Relaxed point defects in SrCa2O3 (Immm)

Each is one defect in a periodic cell, named by the atoms that it adds and removes. Nearby atoms may have rearranged, and its site needn't be the most stable one. Unless it was free, the lattice is the bulk crystal's, which may come from another functional.

One interstitial Ru atom (Ca18O27RuSr9, charge +2, atomic moments summing to 1.9 μB), loosely relaxed in r2SCAN:
55
Lattice="10.4011 0 0 0 10.4539 0 5.2006 5.2269 7.4135" pbc="T T T"
Sr 10.351 0.033 0.008
Sr 6.911 0.053 0
O 5.156 1.948 0
O 8.629 1.877 0.002
Ca 3.367 3.48 0.043
Ca 10.355 3.497 0.012
O 8.616 8.659 0.015
O 1.715 1.868 0.066
O 4.845 5.936 0.189
Ru 4.313 7.876 1.227
O 3.785 9.811 2.271
Ca 5.259 1.811 2.416
Ca 8.668 1.804 2.445
O 6.905 3.43 2.386
O 10.416 7.088 2.439
Ca 12.041 1.856 2.476
O 3.478 3.356 2.457
O 10.402 3.414 2.453
Sr 5.235 5.25 2.51
Sr 12.116 5.242 2.456
Sr 8.682 5.257 2.454
Ca 8.788 8.736 2.481
Ca 12.074 8.691 2.474
O 7.076 10.549 2.476
O 10.501 10.484 2.519
O 7.083 7.089 2.602
O 3.409 7.001 2.685
Ca 5.74 8.84 2.98
Ca 6.854 3.573 4.837
O 8.619 12.359 4.759
Ca 10.38 3.531 4.857
Ca 13.842 3.5 4.92
O 5.178 5.272 4.945
O 8.654 5.253 4.931
O 12.116 5.263 4.935
Ca 10.39 7.025 4.948
Sr 3.442 10.444 4.882
Sr 6.915 10.489 4.935
O 5.187 12.285 4.867
O 12.145 12.311 4.902
Ca 6.98 6.951 5.03
Ca 13.855 6.995 5.011
O 8.646 8.695 5.004
O 12.089 8.667 4.966
Sr 10.392 10.535 4.99
O 5.215 8.618 5.11
Ca 8.092 12.135 6.89
O 10.419 13.977 7.184
O 6.751 13.888 7.264
Sr 8.596 5.281 7.37
Ca 12.199 8.67 7.391
O 6.756 10.425 7.393
O 13.73 10.501 7.354
Ca 15.45 12.241 7.388
Ca 12.153 12.288 7.393

One interstitial Ru atom (Ca18O27RuSr9, charge +4), relaxed in r2SCAN:
55
Lattice="10.4011 0 0 0 10.4539 0 5.2006 5.2269 7.4135" pbc="T T T"
O 8.652 1.814 0.027
O 1.63 1.913 0.035
O 5.274 1.914 0.039
Ca 6.944 3.486 0.013
Ca 10.363 3.486 0.015
O 1.705 5.197 0.008
O 5.198 5.198 0.009
O 8.648 8.59 0.027
Sr 6.942 10.466 0.02
Sr 10.367 10.464 0.021
Ca 3.452 3.539 0.051
O 1.827 8.555 0.069
O 5.057 8.57 0.083
Ru 3.436 8.998 0.901
O 3.446 7.388 2.101
O 3.446 10.22 2.326
Ca 8.649 1.747 2.471
Ca 5.263 1.812 2.475
Ca 12.044 1.814 2.473
O 3.453 3.346 2.464
O 6.91 3.394 2.49
O 10.39 3.391 2.49
Sr 5.198 5.199 2.479
Sr 8.652 5.209 2.451
Sr 12.105 5.196 2.475
O 6.93 7.037 2.48
O 10.372 7.036 2.48
Ca 8.649 8.674 2.458
O 6.898 10.42 2.487
O 10.403 10.424 2.488
Ca 5.444 8.642 2.733
Ca 11.85 8.645 2.74
Ca 6.933 3.469 4.864
Ca 10.369 3.471 4.862
O 5.175 5.245 4.946
O 8.648 5.18 4.889
O 12.121 5.244 4.945
Ca 6.862 6.977 4.904
Ca 10.439 6.974 4.897
Sr 6.908 10.435 4.944
Sr 10.39 10.437 4.944
O 8.651 12.276 4.945
O 8.654 8.525 5.03
O 5.16 8.59 4.961
O 12.139 8.59 4.963
Sr 13.849 10.47 4.956
O 5.201 12.29 4.952
O 12.096 12.29 4.954
Ca 13.85 13.913 4.956
Ca 13.851 6.966 5.109
Sr 8.661 5.864 7.059
Ca 8.653 11.807 7.196
O 13.853 10.47 7.376
Ca 12.173 12.148 7.405
Ca 15.529 12.148 7.407

One interstitial Ru atom (Ca18O27RuSr9, atomic moments summing to 1.9 μB), loosely relaxed in r2SCAN:
55
Lattice="10.4011 0 0 0 10.4539 0 5.2006 5.2269 7.4135" pbc="T T T"
Ca 5.233 1.774 2.444
Ca 8.635 1.774 2.443
O 6.934 3.342 2.439
O 3.588 3.5 2.441
O 10.279 3.502 2.443
Sr 1.733 5.223 2.429
Sr 5.277 5.227 2.443
Sr 8.59 5.227 2.443
O 3.588 6.951 2.441
O 10.278 6.951 2.44
O 6.934 7.112 2.44
Ca 5.233 8.678 2.446
Ca 8.636 8.68 2.445
Ru 1.739 10.447 2.405
O 3.715 10.453 2.443
O 6.937 10.453 2.444
O 10.163 10.455 2.445
Ca 12.133 2.384 2.544
Ca 12.133 8.059 2.583
O 5.242 5.229 4.939
O 8.621 5.229 4.938
O 12.133 5.229 4.881
Ca 6.934 7.017 4.926
O 5.174 8.63 4.908
O 8.694 8.63 4.907
Sr 6.933 10.456 4.906
Sr 10.457 10.458 4.911
Sr 13.81 10.458 4.912
O 5.173 12.28 4.905
O 8.693 12.279 4.903
Ca 6.934 13.892 4.923
Ca 3.52 3.514 4.981
Ca 10.347 3.515 4.983
Ca 3.524 6.939 4.988
Ca 10.342 6.939 4.988
O 12.133 8.436 4.997
O 12.133 12.472 4.993
O 6.934 7.227 7.29
Ca 5.165 8.727 7.342
Ca 8.702 8.728 7.343
Ca 5.168 12.184 7.345
Ca 8.697 12.182 7.344
O 6.935 13.682 7.278
Sr 5.265 5.223 7.391
Sr 8.607 5.222 7.392
Sr 12.134 5.226 7.399
O 10.376 7.049 7.393
O 13.893 7.047 7.394
Ca 12.134 8.666 7.374
O 6.934 10.455 7.409
O 10.45 10.454 7.364
O 13.824 10.453 7.362
Ca 12.134 12.243 7.373
O 10.378 13.857 7.395
O 13.892 13.859 7.393

One interstitial Ru atom (Ca18O27RuSr9, charge -2), relaxed in r2SCAN:
55
Lattice="10.4011 0 0 0 10.4539 0 5.2006 5.2269 7.4135" pbc="T T T"
Sr 6.933 10.458 0.014
Sr 0.091 10.443 0.073
Sr 3.379 10.443 0.074
Ca 5.243 1.791 2.439
Ca 8.626 1.788 2.44
O 6.936 3.39 2.426
O 3.562 3.488 2.429
O 10.303 3.491 2.432
Sr 1.732 5.177 2.429
Sr 5.26 5.232 2.433
Sr 8.605 5.233 2.431
O 3.597 6.927 2.407
O 10.267 6.929 2.409
O 6.934 7.102 2.431
Ca 5.192 8.693 2.433
Ca 8.675 8.698 2.433
Ru 1.743 10.28 2.372
O 3.894 10.525 2.438
O 6.939 10.463 2.449
O 9.99 10.53 2.438
Ca 12.13 2.191 2.575
Ca 12.131 8.03 2.807
Sr 3.392 10.465 4.815
Sr 10.477 10.464 4.816
Ca 6.934 3.468 4.906
O 5.232 5.239 4.932
O 8.632 5.24 4.931
O 12.135 5.245 4.902
Ca 6.933 7.013 4.918
O 5.172 8.618 4.902
O 8.696 8.619 4.902
Sr 6.933 10.467 4.889
O 5.177 12.306 4.895
O 8.69 12.304 4.893
Ca 3.52 3.52 4.987
Ca 10.347 3.52 4.988
Ca 3.54 6.924 5.045
Ca 10.326 6.924 5.044
O 12.133 12.493 5.017
O 12.132 8.409 5.11
O 6.937 13.679 7.143
O 6.933 7.244 7.227
Ca 5.175 8.732 7.341
Ca 8.69 8.731 7.342
O 13.831 10.462 7.348
Ca 5.191 12.208 7.347
Ca 8.675 12.205 7.348
O 10.382 7.076 7.394
O 13.885 7.074 7.395
Ca 12.134 8.705 7.377
O 6.934 10.459 7.39
O 10.441 10.462 7.351
Ca 12.133 12.23 7.363
O 10.391 13.849 7.38
O 13.878 13.85 7.379

One interstitial Ru atom (Ca18O27RuSr9, charge -1, atomic moments summing to 1 μB), loosely relaxed in r2SCAN:
55
Lattice="10.4011 0 0 0 10.4539 0 5.2006 5.2269 7.4135" pbc="T T T"
Ca 6.933 3.474 0.002
Sr 0.079 10.45 0.008
Sr 3.391 10.449 0.008
Ru 1.74 10.208 2.343
Ca 5.231 1.777 2.441
Ca 8.637 1.777 2.441
O 6.935 3.374 2.43
O 3.548 3.479 2.433
O 10.318 3.482 2.434
Sr 1.733 5.173 2.409
Sr 5.254 5.238 2.433
Sr 8.612 5.238 2.433
O 3.586 6.944 2.404
O 10.279 6.947 2.402
O 6.934 7.109 2.44
Ca 5.199 8.693 2.437
Ca 8.669 8.696 2.436
O 3.791 10.507 2.43
O 6.936 10.459 2.44
O 10.087 10.512 2.432
Ca 1.73 2.181 2.462
Ca 12.132 7.958 2.957
Ca 6.934 3.462 4.885
O 5.229 5.249 4.925
O 8.636 5.249 4.924
O 12.134 5.276 4.881
Ca 6.933 7.026 4.917
O 5.17 8.627 4.907
O 8.698 8.626 4.907
Sr 6.934 10.474 4.892
Sr 10.471 10.467 4.859
Sr 13.797 10.467 4.859
O 5.169 12.294 4.884
O 8.699 12.293 4.881
Ca 3.508 3.508 4.962
Ca 10.359 3.508 4.964
O 12.133 12.471 4.981
Ca 10.31 6.924 5.073
Ca 13.958 6.924 5.073
O 12.133 8.434 5.162
O 6.937 13.721 7.126
O 6.933 7.243 7.274
Ca 5.169 8.75 7.34
Ca 8.696 8.75 7.341
Sr 12.134 5.231 7.412
O 10.368 7.065 7.409
O 13.901 7.063 7.408
O 6.934 10.467 7.385
O 10.439 10.469 7.36
O 13.835 10.47 7.357
Ca 5.2 12.226 7.356
Ca 8.666 12.224 7.356
Ca 12.134 12.24 7.365
O 10.39 13.863 7.377
O 13.88 13.865 7.376

One interstitial Ru atom (Ca18O27RuSr9, charge +1, atomic moments summing to 2.8 μB), loosely relaxed in r2SCAN:
55
Lattice="10.4011 0 0 0 10.4539 0 5.2006 5.2269 7.4135" pbc="T T T"
Sr 6.896 0.04 0
O 1.726 1.848 0.036
O 8.609 1.876 0.009
Ca 3.441 3.484 0.014
Ca 10.372 3.487 0.038
O 8.566 5.281 0.002
O 8.612 8.644 0.003
Ru 4.315 7.877 1.229
Ca 5.19 1.813 2.441
Ca 8.659 1.809 2.419
O 6.904 3.449 2.42
O 10.422 3.419 2.448
Ca 1.735 1.789 2.459
O 3.474 3.417 2.468
Sr 1.732 5.256 2.457
Sr 5.223 5.265 2.481
Sr 8.669 5.276 2.464
O 10.42 7.11 2.454
Ca 8.739 8.729 2.466
Ca 12.101 8.741 2.487
O 3.577 10.403 2.474
O 7.039 10.546 2.476
O 10.468 10.471 2.453
O 7.028 7.134 2.616
O 3.414 7.076 2.749
Ca 5.59 8.938 2.993
O 8.628 12.345 4.737
Ca 10.394 3.517 4.821
Ca 13.843 3.512 4.927
Ca 6.86 3.554 4.85
O 5.179 5.263 4.938
O 8.653 5.261 4.931
O 12.115 5.261 4.935
Ca 10.39 7.013 4.944
Sr 6.914 10.489 4.936
Sr 10.41 10.493 4.907
O 5.19 12.296 4.905
O 12.135 12.326 4.919
Ca 6.971 6.969 5.02
Ca 13.838 7.006 5.05
O 8.641 8.682 4.964
O 12.099 8.653 4.952
Sr 13.822 10.485 4.962
O 5.202 8.633 5.133
Ca 8.242 12.038 6.877
O 10.417 13.901 7.121
O 6.804 13.844 7.254
Sr 15.564 5.249 7.405
Sr 8.607 5.259 7.387
O 10.357 7.107 7.403
Ca 12.097 8.736 7.411
O 6.791 10.432 7.395
O 10.256 10.574 7.394
Ca 12.132 12.237 7.383
Ca 15.493 12.252 7.404

One interstitial Ru atom (Ca18O27RuSr9, charge +3, atomic moments summing to 2.8 μB), loosely relaxed in r2SCAN:
55
Lattice="10.4011 0 0 0 10.4539 0 5.2006 5.2269 7.4135" pbc="T T T"
Sr 10.383 0.019 0.014
O 5.172 1.954 0.009
Ca 3.353 3.457 0.037
Ca 10.362 3.493 0.013
O 8.642 8.649 0.012
O 1.722 1.853 0.062
O 4.818 6.04 0.243
Ru 4.314 7.876 1.227
O 3.81 9.711 2.213
Ca 5.278 1.839 2.421
Ca 8.674 1.801 2.444
O 3.459 3.343 2.449
O 6.909 3.44 2.395
Sr 8.644 5.278 2.444
O 10.387 7.1 2.446
Ca 12.005 1.877 2.477
O 10.383 3.442 2.458
Sr 5.204 5.204 2.507
Sr 12.098 5.248 2.466
O 6.942 7.115 2.476
Ca 12.051 8.695 2.503
Ca 8.769 8.758 2.467
O 10.497 10.475 2.522
O 7.056 10.569 2.473
O 3.416 6.999 2.665
Ca 5.737 8.892 3.004
Ca 6.88 3.576 4.832
O 8.623 12.361 4.762
Ca 10.373 3.542 4.857
Ca 13.842 3.493 4.922
O 5.2 5.256 4.945
O 8.63 5.268 4.925
O 12.115 5.262 4.935
Ca 10.389 7.033 4.948
Sr 3.448 10.456 4.901
Sr 6.915 10.49 4.936
O 5.214 12.297 4.902
O 12.129 12.305 4.904
Ca 6.952 6.949 5.039
Ca 13.86 6.98 5.012
O 8.617 8.683 4.971
O 12.106 8.673 4.964
Sr 10.384 10.522 4.969
O 5.209 8.617 5.106
Ca 8.093 12.087 6.864
O 10.417 13.979 7.205
O 13.738 10.502 7.348
Sr 8.628 5.319 7.36
Sr 12.135 5.277 7.405
O 13.849 7.084 7.411
Ca 12.225 8.651 7.392
O 6.776 10.409 7.398
Ca 15.465 12.222 7.405
Ca 12.179 12.278 7.364
O 6.889 13.866 7.394
